Relaxed structures from a DFT study of these cases:
- the reaction Si(acnac)2* + Hacnac(g) → Si(acnac)3* + H* (on O) (acnac = 4-iminopent-2-en-2-olate) at a top Si atom (originally bonded to 4 O) on amorphous SiO2 with 1.4 free OH per nm²
- a top Si atom (originally bonded to 4 O) carrying 2 acnac (the surface has 2 H on its O atoms; acnac = 4-iminopent-2-en-2-olate) on amorphous SiO2 with 1.4 free OH per nm²
- a top Si atom (originally bonded to 4 O) carrying 3 acnac (the surface has 3 H on its O atoms; acnac = 4-iminopent-2-en-2-olate) on amorphous SiO2 with 1.4 free OH per nm²

They can include metastable forms and reference structures, such as a clean host or a free molecule. Learned potentials proposed many of the starting structures, and made any amorphous part.

A slab (C15H35N3O61Si29), relaxed in r2SCAN+rVV10 with the first 34 atoms held:
143
Lattice="12.0481 0 0 -0.1842 12.0409 0 0 0 30" pbc="T T F"
H 6.495 8.504 6
H 1.397 2.37 6.221
H 5.891 4.253 6.189
H 11.44 11.547 6.236
O 0.269 11.591 6.618
O 0.771 2.226 6.933
O 8.161 3.645 7.092
H 10.633 4.226 7.212
Si 6.606 3.958 7.436
Si 6.571 8.685 7.449
Si 0.771 0.764 7.654
O 7.192 10.182 7.744
H 2.94 4.14 7.884
Si 9.444 3.98 8.027
O 5.941 2.668 8.148
O 7.549 7.546 8.092
O 5.076 8.57 8.086
O 2.237 0.405 8.21
O 6.488 5.182 8.481
O 9.145 0.083 8.704
O 11.695 0.874 8.784
O 9.067 5.368 8.81
O 3.884 10.753 8.875
O 9.703 2.679 8.951
Si 7.654 6.183 8.968
Si 7.948 10.878 9.001
Si 3.326 0.06 9.346
Si 10.2 1.178 9.301
Si 4.285 9.267 9.312
O 8.806 9.659 9.647
O 2.968 8.441 9.835
O 6.863 11.426 10.101
O 5.329 9.28 10.562
O 2.308 11.819 10.685
Si 3.058 4.324 9.354
O 4.474 1.134 9.639
Si 5.353 2.466 9.622
O 3.171 5.906 9.552
O 4.414 3.697 10.027
O 1.81 3.632 10.131
O 7.341 6.419 10.541
O 6.671 2.363 10.562
Si 2.839 7.038 10.653
O 10.359 1.064 10.882
O 1.437 6.706 11.322
Si 9.128 9.498 11.27
O 9.109 3.241 11.537
O 11.768 3.214 11.637
Si 1.34 3.382 11.671
O 4.085 7.155 11.718
O 10.571 10.061 11.718
Si 7.056 11.584 11.696
Si 7.698 2.51 11.762
H 11.112 6.441 11.805
O 8.977 7.966 11.772
Si 10.458 2.347 11.883
Si 7.653 7.036 12.001
Si 5.009 8.463 11.96
Si 1.982 0.331 12.126
O 7.991 10.342 12.083
O 8.135 0.912 12.183
O 1.986 1.96 12.178
O 6.428 7.954 12.535
O 0.291 11.87 12.463
O 1.697 4.618 12.631
O 5.739 11.884 12.585
O 11.399 6.173 12.683
Si 1.007 6.182 12.921
O 6.961 3.116 13.027
O 4.272 9.469 12.975
Si 11.241 10.804 13.019
O 7.885 5.906 13.125
O 2.832 11.777 13.227
O 10.31 1.724 13.334
O 1.637 7.654 13.502
Si 9.117 0.657 13.917
H 10.327 5.379 13.912
O -0.012 9.741 13.935
O 10.013 11.436 13.91
Si 3.588 10.543 13.964
Si 6.174 0.075 14.232
O 7.563 11.725 14.386
H 0.761 2.267 14.487
H 4.66 5.352 14.491
H 3.72 6.834 14.501
Si 1.192 8.811 14.52
Si 7.2 2.72 14.592
O 9.788 4.958 14.622
Si 8.239 5.427 14.648
O 0.795 5.724 14.617
H 0.355 4.871 14.691
O 5.996 1.613 14.814
O 8.566 1.912 14.896
O 2.484 9.767 14.86
O 4.802 11.203 14.868
C 4.501 6.288 15.036
H 5.427 6.858 15.02
O 7.3 4.201 15.253
C 0.367 2.177 15.503
H 11.442 2.667 15.54
H 8.314 7.493 15.486
H 0.513 7.156 15.622
H 0.237 1.107 15.681
O 7.937 6.637 15.705
H 2.249 5.524 15.79
H 2.884 1.359 15.913
O 0.662 8.096 15.889
C 4.06 5.993 16.432
C 1.35 2.761 16.461
C 2.635 2.193 16.555
N 2.84 5.553 16.628
H 4.91 0.99 17.134
H 0.034 4.077 17.07
N 0.999 3.796 17.198
H 5.948 6.522 17.318
C 3.528 2.585 17.527
C 4.931 6.219 17.522
H 5.642 2.53 17.649
H 1.009 7.05 17.588
H 9.902 6.79 17.719
C 4.797 1.85 17.787
H 11.126 8.062 17.804
Si 2.131 4.903 18.204
N 0.834 6.233 18.169
O 3.325 3.589 18.323
C 10.674 7.238 18.352
C 11.681 6.19 18.7
H 4.81 1.532 18.832
C 4.463 6.221 18.814
O 3.242 5.899 19.149
H 10.178 7.607 19.251
C 11.322 5.162 19.596
H 6.308 6.947 19.637
O 1.455 4.285 19.742
H 10.313 5.137 19.982
C 5.31 6.658 19.96
C 0.221 4.31 20.126
H 4.832 7.5 20.465
H 5.377 5.847 20.688
H 0.113 2.343 20.904
C 11.946 3.362 21.232
H 10.907 3.433 21.544
H 0.551 3.566 22.083

A slab (C15H35N3O61Si29), relaxed in r2SCAN+rVV10 with the first 34 atoms held:
143
Lattice="12.0481 0 0 -0.1842 12.0409 0 0 0 30" pbc="T T F"
H 6.495 8.504 6
H 1.397 2.37 6.221
H 5.891 4.253 6.189
H 11.44 11.547 6.236
O 0.269 11.591 6.618
O 0.771 2.226 6.933
O 8.161 3.645 7.092
H 10.633 4.226 7.212
Si 6.606 3.958 7.436
Si 6.571 8.685 7.449
Si 0.771 0.764 7.654
O 7.192 10.182 7.744
H 2.94 4.14 7.884
Si 9.444 3.98 8.027
O 5.941 2.668 8.148
O 7.549 7.546 8.092
O 5.076 8.57 8.086
O 2.237 0.405 8.21
O 6.488 5.182 8.481
O 9.145 0.083 8.704
O 11.695 0.874 8.784
O 9.067 5.368 8.81
O 3.884 10.753 8.875
O 9.703 2.679 8.951
Si 7.654 6.183 8.968
Si 7.948 10.878 9.001
Si 3.326 0.06 9.346
Si 10.2 1.178 9.301
Si 4.285 9.267 9.312
O 8.806 9.659 9.647
O 2.968 8.441 9.835
O 6.863 11.426 10.101
O 5.329 9.28 10.562
O 2.308 11.819 10.685
Si 3.058 4.324 9.354
O 4.474 1.134 9.639
Si 5.353 2.466 9.622
O 3.17 5.906 9.552
O 4.414 3.697 10.027
O 1.81 3.632 10.132
O 7.343 6.419 10.541
O 6.671 2.363 10.562
Si 2.839 7.038 10.654
O 10.358 1.065 10.882
O 1.436 6.707 11.323
Si 9.128 9.498 11.269
O 9.109 3.241 11.536
O 11.769 3.213 11.638
Si 1.341 3.382 11.673
O 4.085 7.154 11.717
O 10.572 10.062 11.715
Si 7.056 11.584 11.696
Si 7.699 2.51 11.761
H 11.113 6.444 11.801
O 8.977 7.966 11.772
Si 10.458 2.347 11.883
Si 7.653 7.036 12.002
Si 5.008 8.463 11.96
Si 1.982 0.332 12.126
O 7.992 10.343 12.081
O 8.134 0.912 12.182
O 1.99 1.96 12.179
O 6.428 7.955 12.535
O 0.289 11.875 12.459
O 1.697 4.619 12.632
O 5.738 11.882 12.584
O 11.396 6.174 12.679
Si 1.004 6.181 12.921
O 6.961 3.116 13.027
O 4.271 9.468 12.974
Si 11.242 10.806 13.015
O 7.883 5.909 13.13
O 2.829 11.774 13.228
O 10.308 1.725 13.334
O 1.639 7.649 13.506
Si 9.117 0.656 13.917
H 10.32 5.389 13.919
O -0.005 9.744 13.925
O 10.015 11.436 13.907
Si 3.587 10.541 13.965
Si 6.174 0.072 14.232
O 7.563 11.723 14.385
H 0.772 2.193 14.489
H 4.605 5.327 14.472
H 3.73 6.846 14.512
Si 1.192 8.81 14.519
Si 7.199 2.717 14.591
O 9.784 4.97 14.632
O 0.782 5.722 14.617
H 0.33 4.877 14.692
Si 8.231 5.427 14.654
O 5.995 1.61 14.811
O 8.564 1.91 14.896
O 2.485 9.763 14.863
O 4.802 11.2 14.867
C 4.491 6.26 15.033
H 5.439 6.793 15.02
O 7.297 4.197 15.254
C 0.376 2.127 15.506
H 11.451 2.618 15.529
H 8.284 7.489 15.509
H 0.495 7.16 15.616
H 0.244 1.061 15.709
O 7.914 6.628 15.716
H 2.234 5.502 15.783
H 2.908 1.349 15.905
O 0.649 8.098 15.885
C 4.047 5.964 16.428
C 2.647 2.178 16.548
C 1.355 2.73 16.455
N 2.825 5.528 16.622
H 4.93 0.992 17.144
H 0.022 4.027 17.068
N 0.992 3.762 17.19
H 5.935 6.482 17.32
C 3.531 2.577 17.526
C 4.916 6.187 17.521
H 5.646 2.545 17.643
H 0.986 7.024 17.574
H 9.871 6.735 17.683
C 4.808 1.857 17.789
H 11.091 8.014 17.757
Si 2.113 4.881 18.196
N 0.81 6.204 18.151
O 3.31 3.572 18.327
C 10.641 7.194 18.312
C 11.652 6.153 18.67
H 4.828 1.55 18.837
C 4.441 6.198 18.81
O 3.217 5.886 19.141
H 10.142 7.569 19.207
C 11.292 5.124 19.566
H 6.285 6.92 19.639
O 1.433 4.269 19.735
H 10.281 5.092 19.943
C 5.286 6.634 19.959
C 0.195 4.285 20.109
H 4.808 7.477 20.462
H 5.35 5.823 20.688
H 0.097 2.324 20.909
C 11.923 3.345 21.223
H 10.882 3.414 21.531
H 0.523 3.563 22.074

A slab (C15H35N3O61Si29), relaxed in r2SCAN+rVV10 with the first 34 atoms held:
143
Lattice="12.0481 0 0 -0.1842 12.0409 0 0 0 30" pbc="T T F"
H 6.495 8.504 6
H 1.397 2.37 6.221
H 5.891 4.253 6.189
H 11.44 11.547 6.235
O 0.269 11.591 6.618
O 0.771 2.226 6.933
O 8.161 3.645 7.092
H 10.633 4.226 7.212
Si 6.606 3.958 7.436
Si 6.571 8.685 7.449
Si 0.771 0.764 7.654
O 7.192 10.182 7.744
H 2.94 4.14 7.884
Si 9.444 3.98 8.027
O 5.941 2.668 8.148
O 7.549 7.546 8.092
O 5.076 8.57 8.086
O 2.237 0.405 8.21
O 6.488 5.182 8.481
O 9.145 0.083 8.704
O 11.695 0.874 8.784
O 9.067 5.368 8.81
O 3.884 10.753 8.875
O 9.703 2.679 8.951
Si 7.654 6.183 8.968
Si 7.948 10.878 9.001
Si 3.326 0.06 9.346
Si 10.2 1.178 9.301
Si 4.285 9.267 9.312
O 8.806 9.659 9.647
O 2.968 8.441 9.835
O 6.863 11.426 10.101
O 5.329 9.28 10.562
O 2.308 11.819 10.685
Si 3.067 4.327 9.357
O 3.207 5.91 9.522
O 4.473 1.131 9.637
Si 5.351 2.459 9.616
O 4.422 3.692 10.034
O 1.823 3.662 10.164
O 6.684 2.318 10.53
O 7.355 6.399 10.548
Si 2.852 7.026 10.635
O 10.336 1.077 10.89
O 1.448 6.693 11.275
Si 9.121 9.494 11.269
O 9.076 3.249 11.545
H 11.207 6.526 11.485
O 11.764 3.209 11.628
Si 7.673 2.504 11.749
Si 1.335 3.402 11.7
O 4.105 7.132 11.693
O 10.561 10.072 11.704
Si 7.042 11.568 11.695
O 8.973 7.969 11.773
Si 10.442 2.371 11.878
Si 5.018 8.441 11.947
Si 7.675 7.014 12.008
Si 1.974 0.338 12.123
O 7.982 10.337 12.088
O 8.122 0.907 12.204
O 1.987 1.969 12.19
O 11.325 6.25 12.396
O 0.273 11.888 12.441
O 6.437 7.928 12.53
O 5.724 11.86 12.58
O 1.645 4.645 12.67
Si 0.868 6.192 12.851
O 6.859 3.095 12.976
O 4.26 9.441 12.956
Si 11.226 10.819 13.001
O 7.92 5.888 13.144
O 2.808 11.747 13.224
O 10.27 1.791 13.354
O 1.596 7.601 13.486
Si 9.064 0.682 13.881
O -0.02 9.755 13.911
Si 3.558 10.501 13.948
O 9.985 11.478 13.863
Si 6.133 0.038 14.23
H 5.137 5.863 14.275
H 3.864 7.07 14.315
O 7.533 11.742 14.407
H 0.394 1.969 14.485
Si 7.048 2.711 14.549
H 11.528 5.38 14.471
O 0.377 5.748 14.509
Si 1.151 8.771 14.499
H 9.696 3.662 14.646
Si 8.194 5.324 14.649
O 9.666 4.629 14.722
O 5.894 1.576 14.793
O 8.467 1.97 14.83
O 2.459 9.715 14.84
C 4.71 6.671 14.877
O 4.782 11.14 14.86
H 5.47 7.437 15.007
H 0.91 0.413 15.173
O 7.102 4.197 15.203
H 2.587 5.464 15.347
C 0.598 1.429 15.409
H 8.363 7.421 15.393
H 0.389 7.126 15.517
O 8.107 6.552 15.71
H 0.854 3.911 15.761
O 0.605 8.045 15.851
H 11.702 1.381 15.961
C 1.614 2.139 16.235
N 3.105 5.484 16.223
C 4.251 6.123 16.18
N 1.523 3.444 16.372
H 2.668 0.332 16.726
C 2.646 1.406 16.849
H 10.056 6.007 17.244
C 5.027 6.299 17.345
H 5.995 6.767 17.254
C 3.729 2.038 17.422
H 1.108 6.579 17.355
H 4.929 0.26 17.535
H 5.829 1.798 17.609
O 3.806 3.325 17.569
Si 2.438 4.479 17.613
H 11.125 7.34 17.695
N 1.002 5.649 17.754
C 4.917 1.281 17.908
C 10.745 6.37 18.013
C 11.844 5.377 18.191
C 4.54 5.972 18.587
C 11.568 4.15 18.835
O 3.38 5.412 18.785
H 10.168 6.475 18.933
H 4.898 1.268 19.002
O 1.785 3.517 18.972
H 10.551 3.932 19.125
C 0.532 3.314 19.244
H 0.628 1.221 19.548
H 6.227 6.793 19.63
C 5.291 6.28 19.837
C 0.275 2.107 20.082
H 11.269 1.992 20.325
H 5.493 5.349 20.373
H 4.672 6.896 20.492
H 0.858 2.175 21.003

A slab (C15H35N3O61Si29), relaxed in r2SCAN+rVV10 with the first 34 atoms held:
143
Lattice="12.0481 0 0 -0.1842 12.0409 0 0 0 30" pbc="T T F"
H 6.495 8.504 6
H 1.397 2.37 6.221
H 5.891 4.253 6.189
H 11.44 11.547 6.236
O 0.269 11.591 6.618
O 0.771 2.226 6.933
O 8.161 3.645 7.092
H 10.633 4.226 7.212
Si 6.606 3.958 7.436
Si 6.571 8.685 7.449
Si 0.771 0.764 7.654
O 7.192 10.182 7.744
H 2.94 4.14 7.884
Si 9.444 3.98 8.027
O 5.941 2.668 8.148
O 7.549 7.546 8.092
O 5.076 8.57 8.086
O 2.237 0.405 8.21
O 6.488 5.182 8.481
O 9.145 0.083 8.704
O 11.695 0.874 8.784
O 9.067 5.368 8.81
O 3.884 10.753 8.875
O 9.703 2.679 8.951
Si 7.654 6.183 8.968
Si 7.948 10.878 9.001
Si 3.326 0.06 9.346
Si 10.2 1.178 9.301
Si 4.285 9.267 9.312
O 8.806 9.659 9.647
O 2.968 8.441 9.835
O 6.863 11.426 10.101
O 5.329 9.28 10.562
O 2.308 11.819 10.685
Si 3.039 4.292 9.377
O 4.465 1.141 9.635
Si 5.361 2.459 9.619
O 3.086 5.882 9.574
O 4.418 3.696 10.029
O 1.816 3.645 10.232
O 6.696 2.324 10.521
O 7.308 6.383 10.542
Si 2.862 7.052 10.641
O 10.358 1.066 10.885
Si 9.124 9.432 11.264
O 1.438 6.904 11.358
O 9.074 3.2 11.604
O 11.735 3.204 11.682
O 4.122 7.097 11.689
O 8.96 7.893 11.73
O 10.566 10 11.708
Si 7.061 11.523 11.697
Si 7.67 2.447 11.767
Si 1.292 3.369 11.755
Si 10.433 2.318 11.929
Si 5.028 8.439 11.936
Si 7.643 6.983 12.011
Si 1.966 0.299 12.146
O 7.988 10.279 12.074
O 8.127 0.852 12.187
O 1.942 1.942 12.24
O 6.437 7.956 12.522
O 0.297 11.778 12.483
O 5.733 11.784 12.577
O 1.582 4.687 12.698
Si 0.934 6.228 12.761
O 11.392 6.073 12.862
O 4.2 9.409 12.888
O 6.816 2.996 12.982
Si 11.235 10.708 13.025
O 7.707 5.84 13.172
O 2.83 11.733 13.232
O 10.309 1.663 13.37
H 10.864 6.696 13.405
H 4.857 5.926 13.47
Si 9.102 0.597 13.922
O 1.473 7.271 13.905
O -0.012 9.569 13.865
Si 3.555 10.457 13.922
O 10.011 11.366 13.908
Si 5.972 11.985 14.225
O 5.251 5.851 14.344
O 7.559 11.642 14.388
O 9.852 7.667 14.54
Si 7.054 2.616 14.553
Si 6.844 5.594 14.568
Si 1.125 8.695 14.656
O 5.912 1.459 14.809
O 8.47 1.883 14.834
O 2.482 9.611 14.768
O 4.805 11.024 14.835
H 9.05 7.27 14.919
O 6.969 4.075 15.213
H 10.061 8.383 15.156
O 7.404 6.603 15.669
H 11.554 5.664 16.213
O 0.693 8.369 16.157
H 6.767 8.98 16.224
H 5.083 6.834 16.451
H 11.893 8.735 16.546
N 7.53 8.853 16.883
H 7.064 11.912 16.936
H 2.992 7.27 17.002
O 10.488 9.086 17.053
H 5.755 10.715 17.078
C 11.35 5.639 17.288
N 5.543 7.197 17.282
H 9.773 7.58 17.334
Si 7.405 6.978 17.363
H 3.132 8.978 17.374
C 9.869 5.606 17.492
N 9.205 6.735 17.475
C 6.693 11.06 17.509
H 6.313 2.86 17.577
C 7.734 9.973 17.563
H 9.821 3.46 17.658
C 9.228 4.363 17.668
H 11.829 4.757 17.709
H 11.792 6.542 17.705
C 3.307 7.974 17.771
C 7.874 4.273 17.883
O 7.076 5.297 17.878
H -0.107 11.132 17.867
H 7.881 2.13 18.026
C 10.192 9.921 17.964
C 4.747 7.81 18.122
C 7.21 2.972 18.189
C 8.887 10.28 18.313
H 6.501 11.42 18.522
H 2.667 7.857 18.645
C 11.346 10.624 18.63
H 8.797 11.116 18.996
O 7.406 7.454 19.095
H -0.051 9.88 19.094
H 6.884 2.97 19.233
C 5.233 8.335 19.338
H 11.032 11.347 19.381
C 6.518 8.101 19.776
H 4.547 8.867 19.981
H 7.859 9.208 20.977
C 6.991 8.559 21.115
H 7.327 7.696 21.694
H 6.217 9.088 21.667

A slab (C15H35N3O61Si29), relaxed in r2SCAN+rVV10 with the first 34 atoms held:
143
Lattice="12.0481 0 0 -0.1842 12.0409 0 0 0 30" pbc="T T F"
H 6.495 8.504 6
H 1.397 2.37 6.221
H 5.891 4.253 6.189
H 11.44 11.547 6.235
O 0.269 11.591 6.618
O 0.771 2.226 6.933
O 8.161 3.645 7.092
H 10.633 4.226 7.212
Si 6.606 3.958 7.436
Si 6.571 8.685 7.449
Si 0.771 0.764 7.654
O 7.192 10.182 7.744
H 2.94 4.14 7.884
Si 9.444 3.98 8.027
O 5.941 2.668 8.148
O 7.549 7.546 8.092
O 5.076 8.57 8.086
O 2.237 0.405 8.21
O 6.488 5.182 8.481
O 9.145 0.083 8.704
O 11.695 0.874 8.784
O 9.067 5.368 8.81
O 3.884 10.753 8.875
O 9.703 2.679 8.951
Si 7.654 6.183 8.968
Si 7.948 10.878 9.001
Si 3.326 0.06 9.346
Si 10.2 1.178 9.301
Si 4.285 9.267 9.312
O 8.806 9.659 9.647
O 2.968 8.441 9.835
O 6.863 11.426 10.101
O 5.329 9.28 10.562
O 2.308 11.819 10.685
Si 2.9 4.283 9.382
Si 5.318 2.524 9.627
O 2.978 5.874 9.584
O 4.49 1.139 9.652
O 4.268 3.68 10
O 1.665 3.649 10.263
O 7.371 6.439 10.549
O 6.579 2.739 10.611
Si 2.88 7.058 10.651
O 10.421 1.048 10.894
Si 9.185 9.5 11.248
O 1.491 6.944 11.436
O 9.158 3.237 11.632
O 10.698 9.968 11.56
O 4.167 7.108 11.658
Si 7.139 11.628 11.665
O 8.053 0.998 11.792
Si 7.687 2.561 11.752
Si 1.273 3.316 11.827
O 9.018 7.973 11.811
Si 5.047 8.451 11.93
Si 10.36 2.192 12.046
O 11.745 3.013 12.021
Si 7.686 7.043 12.012
O 8.132 10.422 12.083
Si 2.063 0.301 12.168
O 2.063 1.94 12.256
O 6.48 8.019 12.517
O 0.38 11.799 12.496
O 5.851 11.808 12.629
O 1.603 4.646 12.744
H 10.962 6.875 12.655
Si 1.052 6.206 12.82
O 11.485 6.099 12.884
O 4.302 9.417 12.944
Si 11.456 10.554 12.886
O 7.091 3.029 13.14
O 7.776 5.947 13.196
O 2.925 11.724 13.248
O 10.02 1.52 13.491
O 0.312 9.369 13.497
O 10.282 11.033 13.91
O 1.657 7.155 14.004
Si 3.683 10.482 13.982
Si 6.263 0.077 14.237
Si 9.544 0.24 14.411
O 7.713 11.958 14.405
H 6.216 7.719 14.491
H 10.591 4.417 14.621
Si 1.286 8.651 14.606
Si 6.827 2.913 14.715
Si 7.217 5.762 14.746
O 5.898 1.564 14.825
H 11.944 3.281 14.782
O 2.612 9.6 14.807
O 4.946 11.101 14.858
O 6.289 4.425 15.004
H 0.532 0.614 15.125
O 6.356 7.062 15.182
C 11.294 3.968 15.321
O 8.099 2.804 15.717
O 8.516 5.642 15.718
O 9.83 0.596 15.95
H 10.62 6.294 15.903
H 8.591 1.998 15.963
H 10.731 3.37 16.044
H 8.666 4.743 16.043
C 0.044 5.011 16.038
O 0.518 8.566 15.979
C 0.94 0.733 16.132
H 1.999 0.975 16.058
H 1.754 3.722 16.184
N 11.559 6.186 16.278
H 10.54 0 16.433
C 1.361 4.697 16.429
H 0.408 1.573 16.585
H 4.253 6.03 16.56
H 3.915 4.332 16.944
C 0.498 11.517 16.938
C 2.209 5.64 16.965
O 11.346 11.12 17.016
H 10.514 9.289 17.105
C 3.656 5.361 17.186
H 7.551 7.997 17.217
O 1.843 6.845 17.269
Si 0.205 7.591 17.325
N 10.57 8.336 17.463
H 8.33 9.561 17.516
H 2.5 11.582 17.541
C 1.61 10.969 17.598
C 8.197 8.551 17.905
C 9.503 7.837 18.024
H 3.917 5.573 18.226
N 0.954 8.801 18.549
C 1.729 9.877 18.462
C 9.571 6.625 18.756
O 11.932 6.553 18.792
H 7.688 8.596 18.869
C 10.772 6.084 19.148
H 8.653 6.187 19.12
H 3.569 9.071 19.195
H 1.226 8.24 19.35
C 2.894 9.902 19.42
H 3.449 10.835 19.374
H 11.363 4.089 19.555
C 10.844 4.906 20.063
H 9.859 4.569 20.378
H 2.535 9.763 20.443
H 11.441 5.161 20.941

A slab (C15H35N3O61Si29), relaxed in r2SCAN+rVV10 with the first 34 atoms held:
143
Lattice="12.0481 0 0 -0.1842 12.0409 0 0 0 30" pbc="T T F"
H 6.495 8.504 6
H 1.397 2.37 6.221
H 5.891 4.253 6.189
H 11.44 11.547 6.235
O 0.269 11.591 6.618
O 0.771 2.226 6.933
O 8.161 3.645 7.092
H 10.633 4.226 7.212
Si 6.606 3.958 7.436
Si 6.571 8.685 7.449
Si 0.771 0.764 7.654
O 7.192 10.182 7.744
H 2.94 4.14 7.884
Si 9.444 3.98 8.027
O 5.941 2.668 8.148
O 7.549 7.546 8.092
O 5.076 8.57 8.086
O 2.237 0.405 8.21
O 6.488 5.182 8.481
O 9.145 0.083 8.704
O 11.695 0.874 8.784
O 9.067 5.368 8.81
O 3.884 10.753 8.875
O 9.703 2.679 8.951
Si 7.654 6.183 8.968
Si 7.948 10.878 9.001
Si 3.326 0.06 9.346
Si 10.2 1.178 9.301
Si 4.285 9.267 9.312
O 8.806 9.659 9.647
O 2.968 8.441 9.835
O 6.863 11.426 10.101
O 5.329 9.28 10.562
O 2.308 11.819 10.685
Si 2.898 4.286 9.376
Si 5.315 2.527 9.624
O 2.941 5.876 9.599
O 4.481 1.146 9.652
O 4.264 3.687 9.998
O 1.653 3.642 10.238
O 7.346 6.435 10.543
O 6.588 2.735 10.582
Si 2.855 7.065 10.661
O 10.473 1.101 10.892
Si 9.17 9.496 11.268
O 1.466 6.948 11.469
O 9.139 3.283 11.612
O 8.098 1.01 11.744
Si 7.678 2.567 11.743
O 4.138 7.114 11.67
O 10.666 9.968 11.682
Si 7.152 11.65 11.661
Si 1.28 3.329 11.805
O 8.971 7.972 11.799
Si 5.031 8.454 11.927
Si 10.356 2.259 12.02
O 11.723 3.144 12.022
Si 7.654 7.036 12.012
O 8.121 10.431 12.092
Si 2.057 0.292 12.165
O 2.012 1.931 12.229
O 6.451 8.015 12.53
O 0.4 11.756 12.533
O 5.863 11.85 12.615
O 1.684 4.647 12.715
H 11.048 5.42 12.695
Si 1.102 6.193 12.866
O 4.263 9.435 12.91
Si 11.419 10.583 12.997
O 7.036 2.983 13.109
O 11.55 6.107 13.147
O 7.729 5.927 13.182
O 2.95 11.771 13.244
O 10.045 1.604 13.466
O 0.227 9.413 13.727
O 1.68 7.182 14.033
Si 3.713 10.52 13.96
O 10.294 11.166 14.024
Si 6.269 0.113 14.229
Si 9.52 0.386 14.445
O 7.721 11.998 14.393
H 0.267 1.859 14.506
H 6.221 7.691 14.497
H 9.817 7.654 14.453
Si 6.798 2.906 14.713
Si 7.111 5.683 14.716
Si 1.339 8.676 14.663
O 5.829 1.564 14.808
O 2.635 9.662 14.805
O 4.984 11.087 14.835
O 6.094 4.398 14.872
H 1.967 1.598 14.981
O 6.333 7.028 15.186
C 0.98 1.893 15.33
H 11.021 6.068 15.33
C 9.599 8.119 15.413
H 9.995 9.137 15.418
O 8.066 2.8 15.644
H 8.518 8.191 15.555
O 8.351 5.352 15.701
H 8.408 4.339 15.768
H 3.143 3.394 15.875
O 9.8 0.865 15.96
C 1.002 3.249 15.952
H 11.087 3.269 16.021
H 0.624 1.168 16.069
H 9.145 1.618 16.075
H 3.533 6.795 16.112
C 2.235 3.884 16.194
O 0.794 8.492 16.164
N 11.904 3.821 16.273
N 10.929 6.299 16.315
H 4.435 5.314 16.432
C 10.195 7.361 16.544
H 0.948 7.63 16.583
C 2.314 5.165 16.692
C 3.592 5.916 16.759
O 1.264 5.825 17.104
Si 11.702 5.177 17.544
H 9.224 4.976 17.6
H 3.751 6.282 17.776
C 10.001 7.85 17.855
N 10.031 4.498 17.996
H 9.352 8.701 17.996
H 7.653 3.61 18.285
H 8.23 1.945 18.356
C 9.76 3.39 18.643
C 8.345 2.939 18.791
O 0.459 4.158 18.765
O 11.618 6.425 18.802
C 10.768 7.407 18.901
H 1.878 1.985 19.237
C 10.787 2.611 19.222
C 0.044 3.042 19.278
H 10.522 1.674 19.687
H 8.091 2.868 19.851
C 1.109 2.256 19.965
C 10.735 8.051 20.245
H 10.03 8.878 20.28
H 0.717 1.355 20.431
H 11.735 8.413 20.494
H 1.592 2.882 20.718
H 10.468 7.308 20.999
